Relaxed crystal structures

Tl2HgSnTe4 (I-42m), relaxed in PBE:
{"group": "I-42m", "cell": {"a": 8.688, "c": 7.313}, "sites": [["Tl", "4c", 0, 0.5, 0], ["Hg", "2a", 0, 0, 0], ["Sn", "2b", 0, 0, 0.5], ["Te", "8i", 0.18, 0.18, 0.2614]]}
